Relaxed surfaces of MgNi2O5 (Cmcm)

Miller indices refer to the conventional cell with roughly a = 3.9 Å, b = 10.7 Å, c = 10.5 Å. A slab's termination, or an adsorbate's site, needn't be the most stable one. Unless it was free, the lattice is the bulk crystal's, which may come from another functional.

A (013) slab (16 Mg, 32 Ni and 80 O atoms, net moment 1.2 μB), relaxed in r2SCAN:
128
Lattice="3.752 0 0 0 33.2584 0 0 0 28.8473" pbc="T T F"
O 1.876 30.608 7.262
Ni 0 31.011 7.338
O 1.876 2.224 7.52
O 0 32.866 7.621
Mg 0 1.7 7.807
O 0 9.662 8.479
O 0 13.156 8.534
Ni 1.876 3.565 8.676
Ni 1.876 9.397 8.785
O 0 0.021 8.95
O 0 3.416 8.907
O 0 25.578 8.858
Ni 1.876 25.967 8.93
O 1.876 27.834 9.214
Mg 1.876 29.968 9.229
O 0 30.453 9.201
Mg 0 11.38 9.642
O 0 13.497 9.822
O 1.876 10.955 9.943
O 1.876 4.739 10.107
O 1.876 8.09 10.132
Ni 0 15.37 10.124
O 1.876 15.742 10.247
Ni 0 31.91 10.337
O 1.876 20.576 10.443
Ni 0 4.49 10.462
Ni 0 20.964 10.517
O 1.876 28.267 10.509
O 1.876 31.626 10.662
O 0 22.826 10.813
Mg 0 24.954 10.838
O 1.876 25.44 10.8
O 1.876 8.545 11.441
Mg 1.876 6.481 11.478
O 0 5.955 11.624
Ni 1.876 10.479 11.726
O 0 3.132 11.839
O 0 10.9 11.819
O 0 33.087 11.834
Ni 1.876 26.909 11.921
O 0 15.485 12.089
Ni 1.876 15.892 12.1
O 0 23.252 12.111
O 0 26.622 12.247
Ni 1.876 32.773 12.16
O 1.876 17.816 12.407
Mg 1.876 19.953 12.412
O 0 20.427 12.389
Mg 0 1.497 13.151
O 0 3.571 13.154
O 1.876 0.968 13.332
Ni 0 5.476 13.437
O 1.876 28.079 13.421
O 1.876 5.917 13.51
Ni 0 21.89 13.519
O 1.876 31.421 13.535
O 1.876 10.459 13.631
Ni 0 10.911 13.704
O 1.876 18.245 13.694
O 1.876 21.6 13.847
Ni 0 27.767 13.75
O 1.876 15.456 13.935
O 0 12.823 14.003
Mg 0 14.932 14.084
Mg 1.876 29.741 14.763
O 1.876 31.85 14.845
O 0 29.217 14.912
O 0 23.073 15
Ni 1.876 0.503 15.143
Ni 1.876 16.906 15.097
O 0 0.956 15.216
O 0 26.429 15.153
O 0 5.497 15.337
O 0 13.252 15.312
Ni 1.876 22.784 15.328
Ni 1.876 5.939 15.41
O 0 16.594 15.426
O 0 10.446 15.515
O 1.876 7.843 15.693
Mg 1.876 9.918 15.696
Mg 0 24.72 16.435
O 0 26.857 16.441
O 1.876 24.246 16.458
O 1.876 18.051 16.6
Ni 0 11.9 16.687
O 1.876 21.421 16.737
Ni 0 28.781 16.747
O 1.876 29.188 16.758
Ni 0 17.764 16.927
O 1.876 0.515 17.028
O 1.876 8.283 17.008
O 1.876 11.587 17.013
Ni 0 0.935 17.121
O 1.876 5.46 17.223
O 0 2.87 17.407
Mg 0 4.934 17.37
O 0 19.233 18.047
Mg 1.876 19.719 18.009
O 1.876 21.847 18.034
O 0 13.047 18.186
O 0 16.406 18.339
Ni 1.876 23.709 18.331
Ni 1.876 6.925 18.386
O 0 24.097 18.405
Ni 1.876 12.763 18.51
O 0 28.931 18.6
O 0 3.325 18.715
O 0 6.676 18.74
Ni 1.876 29.304 18.723
O 0 0.46 18.904
O 1.876 31.176 19.026
Mg 1.876 0.035 19.205
O 1.876 14.22 19.647
Mg 0 14.705 19.618
O 0 16.839 19.634
O 1.876 7.999 19.94
O 1.876 11.394 19.897
Ni 0 18.706 19.917
O 1.876 19.095 19.989
Ni 0 2.018 20.063
Ni 0 7.85 20.171
O 1.876 31.517 20.314
O 1.876 1.753 20.368
Mg 1.876 9.715 21.04
O 1.876 11.807 21.227
O 0 9.191 21.327
Ni 1.876 13.662 21.51
O 0 14.065 21.586

A (013) slab (16 Mg, 32 Ni and 80 O atoms), relaxed in r2SCAN:
128
Lattice="3.752 0 0 0 33.2584 0 0 0 30.4825" pbc="T T F"
O 1.876 30.565 7.223
Ni 0 30.971 7.299
O 1.876 2.186 7.486
O 0 32.826 7.582
Mg 0 1.661 7.774
Ni 1.876 3.526 8.643
O 0 25.532 8.837
O 0 3.371 8.879
Ni 1.876 25.925 8.907
O 0 33.238 8.912
O 1.876 27.792 9.182
Mg 1.876 29.927 9.189
O 0 30.412 9.162
O 1.876 4.695 10.078
O 1.876 8.123 10.217
Ni 0 31.869 10.298
Ni 0 4.447 10.433
O 1.876 20.536 10.477
Ni 0 20.926 10.548
O 1.876 28.23 10.475
O 1.876 31.586 10.624
O 0 22.792 10.822
Mg 0 24.919 10.817
O 1.876 25.405 10.779
Mg 1.876 6.437 11.421
O 1.876 8.515 11.499
O 0 5.914 11.594
O 0 3.101 11.819
Ni 1.876 10.381 11.785
O 0 33.049 11.793
O 0 10.784 11.906
Ni 1.876 26.878 11.895
O 0 15.554 12.059
Ni 1.876 15.943 12.132
O 0 23.233 12.114
Ni 1.876 32.736 12.12
O 0 26.595 12.221
O 1.876 17.804 12.428
O 0 20.416 12.424
Mg 1.876 19.933 12.461
Mg 0 1.461 13.111
O 0 3.542 13.133
O 1.876 0.934 13.288
Ni 0 5.451 13.411
O 1.876 28.051 13.393
O 1.876 5.892 13.482
Ni 0 21.886 13.539
O 1.876 31.386 13.497
O 1.876 10.484 13.749
O 1.876 18.231 13.725
Ni 0 27.738 13.724
Ni 0 10.9 13.76
O 1.876 21.6 13.869
Mg 0 14.942 14.03
O 1.876 15.412 14.006
O 0 12.82 14.067
Mg 1.876 29.71 14.732
O 1.876 31.815 14.806
O 0 29.189 14.886
O 0 23.076 15.014
Ni 1.876 0.464 15.101
Ni 1.876 16.873 15.136
O 0 26.406 15.13
O 0 0.907 15.173
O 0 5.496 15.31
Ni 1.876 22.788 15.344
Ni 1.876 5.939 15.382
O 0 13.255 15.352
O 0 16.584 15.466
O 0 10.472 15.595
O 1.876 7.846 15.676
Mg 1.876 9.951 15.75
O 0 26.841 16.416
O 1.876 24.248 16.475
Mg 0 24.719 16.451
O 1.876 18.06 16.611
Ni 0 28.761 16.722
O 1.876 29.177 16.733
Ni 0 11.922 16.758
O 1.876 21.43 16.755
Ni 0 17.774 16.941
O 1.876 0.511 17.001
O 1.876 8.276 16.986
Ni 0 0.952 17.072
O 1.876 11.61 17.089
O 1.876 5.468 17.195
O 0 2.861 17.35
Mg 0 4.942 17.372
Mg 1.876 19.728 18.019
O 0 19.244 18.056
O 1.876 21.857 18.052
O 0 13.066 18.261
Ni 1.876 23.717 18.348
Ni 1.876 6.925 18.363
O 0 16.427 18.366
O 0 24.106 18.421
Ni 1.876 12.782 18.587
O 0 28.877 18.576
O 0 3.302 18.664
O 0 6.612 18.689
Ni 1.876 29.28 18.697
O 0 0.488 18.888
O 1.876 31.145 18.984
Mg 1.876 33.224 19.062
O 1.876 14.256 19.702
Mg 0 14.742 19.664
O 0 16.869 19.658
O 1.876 8.076 19.859
Ni 0 18.734 19.932
Ni 0 1.955 20.049
O 1.876 11.431 20.008
O 1.876 19.124 20.003
Ni 0 7.792 20.184
O 1.876 31.538 20.266
O 1.876 1.707 20.404
O 0 9.249 21.321
Mg 1.876 9.735 21.293
O 1.876 11.87 21.3
O 0 3.031 21.603
O 0 6.423 21.571
Ni 1.876 13.737 21.575
O 0 14.13 21.645
Ni 1.876 2.877 21.839
Mg 0 4.742 22.709
O 0 6.835 22.901
O 1.876 4.216 22.997
Ni 0 8.69 23.184
O 1.876 9.096 23.259

A (001) slab (4 Mg, 8 Ni and 20 O atoms), relaxed in r2SCAN:
32
Lattice="3.752 0 0 0 10.5388 0 0 0 23.0332" pbc="T T F"
O 0 2.112 7.205
O 1.876 7.382 7.205
Ni 1.876 2.464 7.39
Ni 0 7.733 7.39
O 1.876 4.16 8.215
O 0 9.429 8.215
Mg 0 0.923 8.902
Mg 1.876 6.192 8.902
O 1.876 1.396 9.018
O 0 6.666 9.018
O 1.876 4.182 9.58
O 0 9.451 9.58
Ni 1.876 2.465 10.523
Ni 0 7.734 10.523
O 0 2.091 10.755
O 1.876 7.36 10.755
O 1.876 3.179 12.278
O 0 8.448 12.278
Ni 0 2.805 12.51
Ni 1.876 8.074 12.51
O 0 1.087 13.453
O 1.876 6.357 13.453
O 0 3.873 14.015
O 1.876 9.143 14.015
Mg 1.876 4.347 14.131
Mg 0 9.616 14.131
O 0 1.109 14.818
O 1.876 6.379 14.818
Ni 0 2.806 15.643
Ni 1.876 8.075 15.643
O 1.876 3.157 15.828
O 0 8.427 15.828
